Relaxed point defects in Bi2MgO4 (C2/m)

Each is one defect in a periodic cell, named by the atoms that it adds and removes. Nearby atoms may have rearranged, and its site needn't be the most stable one. Unless it was free, the lattice is the bulk crystal's, which may come from another functional.

Sn in place of one Bi atom (Bi15Mg8O32Sn, charge +1), loosely relaxed in r2SCAN:
56
Lattice="-4.5995 6.73 -4.8739 -4.5995 -6.73 -4.8739 -8.3747 0 4.7161" pbc="T T T"
O -11.461 -0.002 -7.467
O -8.922 -1.543 -7.034
O -8.924 1.547 -7.036
O -7.132 -3.362 -5.867
O -6.745 0.005 -5.913
O -7.133 3.373 -5.868
Bi -9.272 -3.316 -5.728
Sn -8.738 0.004 -5.718
Bi -9.273 3.319 -5.725
O -8.615 -1.419 -4.181
O -8.611 1.424 -4.178
Bi -12.888 -0.004 -4.141
Bi -6.479 -5.08 -3.973
Bi -6.301 -1.696 -3.954
O -15.053 -0.007 -4.01
Bi -6.302 1.692 -3.953
Bi -6.475 5.075 -3.973
O -8.637 -5.029 -3.934
O -8.635 5.021 -3.936
O -13.183 -1.712 -2.746
O -13.183 1.705 -2.745
O -6.858 -3.332 -2.642
Mg -15.201 -1.724 -2.599
O -6.75 -0.002 -2.638
Mg -15.201 1.722 -2.599
O -6.856 3.332 -2.639
Mg -8.824 0.001 -2.543
Mg -8.847 -3.485 -2.403
O -10.871 -3.408 -2.411
Mg -2.354 -1.691 -2.443
O -10.866 0.002 -2.43
Mg -2.354 1.687 -2.442
O -10.869 3.409 -2.411
Mg -8.846 3.486 -2.404
O -4.405 -1.702 -2.307
O -4.405 1.707 -2.309
O -9.035 -1.701 -1.201
O -9.033 1.702 -1.199
O -9.055 -5.07 -1.074
Bi -11.188 -1.679 -1.062
Bi -11.186 1.684 -1.06
O -9.054 5.074 -1.077
Bi -11.218 -5.053 -0.97
O -2.568 0.005 -0.985
Bi -11.217 5.056 -0.969
Bi -4.719 0.006 -0.907
Bi -8.3 -3.338 0.793
Bi -8.35 -0.004 0.809
Bi -8.3 3.327 0.793
O -10.476 -3.379 0.877
O -10.508 -0.007 0.854
O -10.475 3.369 0.877
O -8.688 -1.676 2.185
O -8.689 1.668 2.185
Mg -4.273 0.001 2.39
O -6.302 0.001 2.5

Sn in place of one Bi atom (Bi31Mg16O64Sn, charge -1), relaxed in r2SCAN:
112
Lattice="-3.7752 -6.73 9.59 3.7752 -6.73 -9.59 9.1989 0 9.7478" pbc="T T T"
Sn 3.609 -6.728 -5.755
O 5.81 -6.727 -5.692
O 4.411 -8.514 -3.713
O 4.411 -4.946 -3.712
Mg 4.142 -6.73 -2.459
O 6.191 -6.729 -2.482
O 2.153 -10.105 -2.231
O 2.124 -6.729 -2.224
O 2.153 -3.354 -2.231
O 3.953 -8.41 -0.909
O 10.462 -6.729 -0.876
O 3.953 -5.047 -0.909
Bi 1.806 -11.779 -0.841
Bi 1.798 -8.418 -0.847
Bi 8.302 -6.728 -0.796
Bi 1.798 -5.039 -0.846
Bi 1.806 -1.679 -0.84
Bi 4.646 -6.73 0.907
O 2.505 -10.105 1.018
Bi 4.662 -10.093 0.951
O 2.491 -6.73 1.017
O 2.505 -3.355 1.018
Bi 4.662 -3.367 0.951
O 8.999 -8.422 1.067
O 8.999 -5.038 1.068
O 4.325 -11.782 2.337
O 4.316 -8.409 2.327
O 10.806 -6.73 2.324
O 4.316 -5.05 2.327
O 4.325 -1.677 2.337
O 0.25 -11.792 2.514
Mg 2.278 -11.818 2.461
Mg 2.276 -8.423 2.451
Mg 8.79 -6.729 2.492
Mg 2.277 -5.035 2.451
O 0.25 -1.666 2.515
Mg 2.278 -1.64 2.462
O 6.75 -10.095 2.627
O 0.244 -8.425 2.565
O 6.761 -6.729 2.624
O 0.244 -5.033 2.565
O 6.75 -3.364 2.627
Bi -0.091 -10.163 3.947
O 2.071 -10.11 3.858
O 8.582 -8.415 3.923
Bi -0.081 -6.728 3.948
O 2.072 -6.728 3.853
O 8.582 -5.042 3.923
Bi -0.091 -3.294 3.947
O 2.071 -3.347 3.858
Bi 6.412 -11.774 4.02
Bi 6.426 -8.404 4.021
Bi 6.426 -5.054 4.021
Bi 6.412 -1.684 4.02
Bi 2.748 -11.782 5.708
Bi 2.786 -8.414 5.739
Bi 2.786 -5.047 5.739
Bi 2.749 -1.679 5.71
Bi 9.29 -10.094 5.801
O 0.632 -8.398 5.827
Bi 9.32 -6.73 5.799
O 0.632 -5.062 5.827
Bi 9.29 -3.366 5.801
O 7.129 -10.094 5.876
O 7.132 -6.73 5.875
O 7.129 -3.367 5.876
O 2.478 -10.065 7.148
O 2.457 -6.73 7.133
O 2.478 -3.394 7.148
O 8.936 -11.776 7.19
Mg 0.427 -10.076 7.246
O 8.951 -8.419 7.188
Mg 0.414 -6.729 7.233
O 8.951 -5.039 7.188
Mg 0.426 -3.383 7.246
O 8.936 -1.682 7.19
Mg 6.903 -11.773 7.305
Mg 6.918 -8.404 7.306
Mg 6.918 -5.055 7.307
Mg 6.903 -1.685 7.305
O 4.875 -11.777 7.413
O 4.885 -8.4 7.406
O -1.626 -6.729 7.351
O 4.885 -5.058 7.406
O 4.874 -1.682 7.413
O 6.688 -10.082 8.713
O 0.19 -8.402 8.67
O 6.704 -6.728 8.73
O 0.19 -5.055 8.67
O 6.688 -3.374 8.713
Bi 4.522 -10.091 8.785
Bi 4.544 -6.728 8.804
Bi 4.522 -3.366 8.786
Bi 0.904 -6.73 10.534
Bi 7.394 -11.77 10.58
Bi 7.396 -8.415 10.618
O -1.255 -6.73 10.613
Bi 7.396 -5.045 10.619
Bi 7.394 -1.69 10.579
O 5.233 -8.406 10.683
O 5.233 -5.054 10.683
O 7.036 -10.102 11.986
O 7.043 -6.729 11.998
O 7.036 -3.357 11.986
Mg 5.008 -10.097 12.088
Mg 5.01 -6.729 12.099
Mg 5.008 -3.361 12.089
O 2.975 -6.729 12.219
O 4.795 -8.41 13.521
O 4.795 -5.047 13.521
Bi 5.506 -6.73 15.397
O 3.348 -6.73 15.469

Sn in place of one Bi atom (Bi31Mg16O64Sn, atomic moments summing to 0.8 μB), relaxed in r2SCAN:
112
Lattice="-3.7752 -6.73 9.59 3.7752 -6.73 -9.59 9.1989 0 9.7478" pbc="T T T"
O 5.977 -6.729 -5.724
Sn 3.922 -6.729 -5.607
O 4.414 -8.325 -3.863
O 4.413 -5.135 -3.864
O 6.239 -6.73 -2.481
Mg 4.183 -6.73 -2.388
O 2.154 -10.1 -2.261
O 2.142 -6.73 -2.251
O 2.154 -3.359 -2.261
O 3.967 -8.415 -0.976
O 3.967 -5.043 -0.976
Bi 1.812 -11.777 -0.861
Bi 1.808 -8.411 -0.873
O 10.47 -6.729 -0.851
Bi 1.808 -5.047 -0.874
Bi 1.812 -1.681 -0.86
Bi 8.314 -6.729 -0.775
Bi 4.685 -10.091 0.927
Bi 4.673 -6.73 0.929
Bi 4.685 -3.37 0.927
O 2.523 -10.103 1.01
O 2.514 -6.731 0.998
O 2.523 -3.358 1.009
O 9.01 -8.423 1.087
O 9.01 -5.038 1.087
O 4.356 -11.771 2.311
O 4.331 -8.41 2.315
O 4.331 -5.05 2.315
O 4.356 -1.688 2.311
Mg 2.324 -11.78 2.439
Mg 2.295 -8.419 2.428
O 10.792 -6.73 2.416
Mg 2.295 -5.04 2.428
Mg 2.324 -1.679 2.439
O 0.262 -8.426 2.543
Mg 8.775 -6.73 2.517
O 0.262 -5.033 2.543
Mg 8.792 -3.366 2.517
O 0.277 -11.849 2.617
O 6.755 -10.093 2.625
O 6.744 -6.73 2.626
O 6.755 -3.366 2.625
O 0.277 -1.61 2.617
O 2.078 -6.729 3.85
Bi -0.084 -10.124 3.935
O 2.084 -10.101 3.855
O 8.568 -8.413 3.933
Bi -0.084 -6.729 3.92
O 8.568 -5.045 3.933
O 2.084 -3.357 3.855
Bi -0.084 -3.334 3.935
Bi 6.419 -11.777 4.012
Bi 6.413 -8.411 4.023
Bi 6.413 -5.047 4.023
Bi 6.419 -1.682 4.012
Bi 2.83 -11.781 5.728
Bi 2.775 -8.42 5.72
Bi 2.775 -5.04 5.72
Bi 2.83 -1.679 5.728
Bi 9.281 -10.096 5.805
O 0.622 -8.415 5.807
Bi 9.3 -6.73 5.791
O 0.622 -5.044 5.807
Bi 9.282 -3.364 5.805
O 7.121 -10.096 5.884
O 7.125 -6.73 5.876
O 7.122 -3.364 5.884
O 2.422 -10.113 7.1
O 2.446 -6.729 7.112
O 2.422 -3.347 7.1
O 8.943 -11.777 7.196
Mg 0.406 -10.082 7.237
O 8.947 -8.413 7.188
Mg 0.411 -6.729 7.224
O 8.947 -5.047 7.189
Mg 0.406 -3.376 7.236
O 8.943 -1.682 7.196
Mg 6.911 -11.776 7.317
Mg 6.91 -8.407 7.302
O -1.621 -6.729 7.342
Mg 6.91 -5.052 7.302
Mg 6.911 -1.683 7.316
O 4.873 -11.778 7.42
O 4.87 -8.414 7.415
O 4.87 -5.045 7.415
O 4.873 -1.682 7.42
O 6.696 -10.089 8.73
O 0.197 -8.408 8.654
O 6.69 -6.729 8.728
O 0.196 -5.049 8.654
O 6.696 -3.369 8.731
Bi 4.548 -10.094 8.821
Bi 4.53 -6.729 8.794
Bi 4.548 -3.365 8.821
Bi 0.916 -6.73 10.514
Bi 7.402 -11.795 10.642
Bi 7.395 -8.42 10.597
O -1.244 -6.731 10.601
Bi 7.395 -5.04 10.598
Bi 7.402 -1.665 10.642
O 5.236 -8.422 10.68
O 5.236 -5.039 10.68
O 7.058 -10.098 12.004
O 7.054 -6.73 11.981
O 7.058 -3.362 12.004
Mg 5.019 -6.73 12.097
Mg 5.016 -3.363 12.107
O 2.984 -6.73 12.211
O 4.8 -8.41 13.521
O 4.8 -5.048 13.521
Bi 5.504 -6.73 15.397
O 3.347 -6.73 15.479

Sn in place of one Bi atom (Bi15Mg8O32Sn, charge +1), relaxed in HSE06:
56
Lattice="-4.5995 6.73 -4.8739 -4.5995 -6.73 -4.8739 -8.3747 0 4.7161" pbc="T T T"
O -11.468 -0.003 -7.487
O -8.924 -1.536 -7.026
O -8.924 1.539 -7.025
O -7.139 -3.364 -5.865
O -6.732 0.006 -5.909
O -7.139 3.375 -5.866
Bi -9.256 -3.305 -5.738
Sn -8.703 0.002 -5.725
Bi -9.256 3.311 -5.736
O -8.6 -1.412 -4.192
O -8.597 1.413 -4.188
Bi -12.905 -0.004 -4.129
Bi -6.5 -5.082 -3.972
O -15.049 -0.007 -4.012
Bi -6.498 5.074 -3.972
O -8.636 -5.028 -3.941
Bi -6.31 -1.699 -3.946
Bi -6.31 1.694 -3.946
O -8.635 5.017 -3.942
O -13.183 -1.713 -2.751
O -13.183 1.707 -2.751
O -6.863 -3.336 -2.657
O -6.752 -0.002 -2.654
O -6.86 3.334 -2.654
Mg -15.201 -1.722 -2.595
Mg -15.201 1.719 -2.594
Mg -8.825 0.001 -2.539
Mg -8.848 -3.493 -2.396
O -10.87 -3.412 -2.397
Mg -2.353 -1.692 -2.444
O -10.868 0.002 -2.419
Mg -2.352 1.689 -2.444
O -10.869 3.413 -2.397
Mg -8.846 3.494 -2.396
O -4.406 -1.705 -2.297
O -4.405 1.709 -2.297
O -9.048 -1.703 -1.202
O -9.045 1.706 -1.201
O -9.063 -5.074 -1.066
Bi -11.176 -1.681 -1.068
Bi -11.175 1.687 -1.068
O -9.062 5.081 -1.069
Bi -11.206 -5.053 -0.97
O -2.578 0.006 -0.983
Bi -11.206 5.06 -0.97
Bi -4.712 0.004 -0.916
Bi -8.312 -3.339 0.801
Bi -8.361 -0.005 0.818
Bi -8.311 3.329 0.801
O -10.466 -3.384 0.876
O -10.497 -0.007 0.851
O -10.465 3.373 0.875
O -8.686 -1.675 2.174
O -8.686 1.668 2.173
Mg -4.278 0.001 2.389
O -6.305 0.002 2.515

Sn in place of one Bi atom (Bi15Mg8O32Sn, atomic moments summing to 0.8 μB), relaxed in HSE06:
56
Lattice="-4.5995 6.73 -4.8739 -4.5995 -6.73 -4.8739 -8.3747 0 4.7161" pbc="T T T"
O -11.417 -0.003 -7.502
Mg -6.889 -1.669 -7.298
Mg -6.89 1.67 -7.298
O -8.944 -1.613 -7.109
O -8.945 1.618 -7.108
O -7.135 -3.348 -5.876
O -7.005 0.004 -5.883
O -7.134 3.358 -5.874
Bi -9.273 -3.324 -5.794
Sn -9.046 0.004 -5.757
Bi -9.273 3.331 -5.792
Bi -12.895 -0.004 -4.1
Bi -6.456 -5.065 -3.968
Bi -6.403 -1.688 -4.012
O -8.569 -1.578 -4.04
O -15.05 -0.007 -4.027
O -8.57 1.57 -4.041
Bi -6.404 1.678 -4.011
Bi -6.458 5.056 -3.969
O -8.599 -5.038 -3.928
O -8.6 5.028 -3.929
O -13.227 -1.689 -2.725
O -13.227 1.684 -2.724
O -6.801 -3.347 -2.64
O -6.75 -0.003 -2.646
O -6.801 3.342 -2.64
Mg -8.82 -3.409 -2.479
Mg -8.808 0 -2.54
Mg -8.819 3.412 -2.477
O -10.849 -3.376 -2.387
Mg -2.324 -1.694 -2.418
O -10.849 0.002 -2.385
Mg -2.324 1.693 -2.417
O -10.849 3.379 -2.385
O -4.359 -1.694 -2.301
O -4.359 1.699 -2.302
O -9.035 -5.044 -1.08
O -9.027 -1.685 -1.127
O -9.026 1.692 -1.127
O -9.035 5.053 -1.082
Bi -11.173 -5.044 -0.984
Bi -11.163 -1.679 -1.021
O -2.545 0.006 -1
Bi -11.163 1.686 -1.02
Bi -11.172 5.053 -0.983
Bi -4.684 0.004 -0.944
Bi -8.321 -3.366 0.796
Bi -8.338 -0.006 0.8
Bi -8.321 3.357 0.796
O -10.465 -3.382 0.867
O -10.474 -0.007 0.854
O -10.464 3.371 0.865
O -8.666 -1.684 2.163
O -8.666 1.677 2.161
Mg -4.234 0.001 2.364
O -6.263 0.002 2.507

Sn in place of one Bi atom (Bi15Mg8O32Sn, charge -1), loosely relaxed in HSE06:
56
Lattice="-4.5995 6.73 -4.8739 -4.5995 -6.73 -4.8739 -8.3747 0 4.7161" pbc="T T T"
O -11.35 -0.006 -7.587
Mg -6.897 -1.632 -7.284
Mg -6.898 1.632 -7.287
O -8.927 -1.656 -7.24
O -8.927 1.659 -7.24
O -7.12 -3.329 -5.912
Sn -9.33 0.001 -5.925
O -7.121 3.337 -5.912
Bi -9.268 -3.292 -5.842
O -7.145 0.005 -5.846
Bi -9.267 3.297 -5.841
Bi -12.863 -0.007 -4.087
Bi -6.412 -5.045 -4.028
Bi -6.451 -1.686 -4.029
O -15.027 -0.005 -4.018
Bi -6.447 1.67 -4.035
Bi -6.411 5.033 -4.029
O -8.558 -5.06 -3.945
O -8.55 -1.789 -3.871
O -8.546 1.778 -3.869
O -8.558 5.045 -3.949
O -13.225 -1.692 -2.715
O -6.78 -0.004 -2.659
O -13.225 1.685 -2.717
O -6.72 -3.407 -2.625
Mg -8.828 -0.002 -2.626
O -6.72 3.398 -2.625
Mg -8.766 -3.39 -2.521
Mg -8.767 3.384 -2.521
O -10.811 -3.377 -2.37
Mg -2.31 -1.701 -2.425
O -10.843 0.002 -2.364
Mg -2.31 1.701 -2.425
O -10.813 3.378 -2.37
O -4.338 -1.692 -2.306
O -4.337 1.697 -2.307
O -8.987 -5.049 -1.083
O -9.012 -1.67 -1.063
O -9.015 1.678 -1.062
O -8.988 5.054 -1.084
Bi -11.123 -5.056 -0.993
Bi -11.144 -1.691 -1
Bi -4.657 0.006 -0.953
O -2.522 0.005 -1.042
Bi -11.148 1.698 -0.998
Bi -11.124 5.062 -0.993
Bi -8.33 -0.005 0.748
O -10.445 -3.382 0.842
Bi -8.307 -3.366 0.792
O -10.465 -0.008 0.845
O -10.444 3.368 0.842
Bi -8.306 3.355 0.793
O -8.65 -1.684 2.148
O -8.65 1.676 2.149
Mg -4.174 -0.004 2.334
O -6.203 0 2.493
